Relaxed crystal structures

CaCuO3 (Pnma), relaxed in r2SCAN:
{"group": "Pnma", "cell": {"a": 5.304, "b": 7.461, "c": 5.288}, "sites": [["Ca", "4c", 0.0439, 0.25, 0.9917], ["Cu", "4b", 0, 0, 0.5], ["O", "4c", 0.49, 0.25, 0.0708], ["O", "8d", 0.2881, 0.0367, 0.711]]}

CaNi3B (Pm-3m), relaxed in r2SCAN:
{"group": "Pm-3m", "cell": {"a": 3.972}, "sites": [["Ca", "1a", 0, 0, 0], ["B", "1b", 0.5, 0.5, 0.5], ["Ni", "3c", 0, 0.5, 0.5]]}

CaFeO3 (P21/m), relaxed in r2SCAN:
{"group": "P2_1/m", "cell": {"a": 3.039, "b": 7.097, "c": 5.047, "beta": 102.59}, "sites": [["Ca", "2e", 0.2907, 0.25, 0.5139], ["Fe", "2a", 0, 0, 0], ["O", "2e", 0.9409, 0.25, 0.8747], ["O", "4f", 0.3235, 0.5497, 0.7449]]}
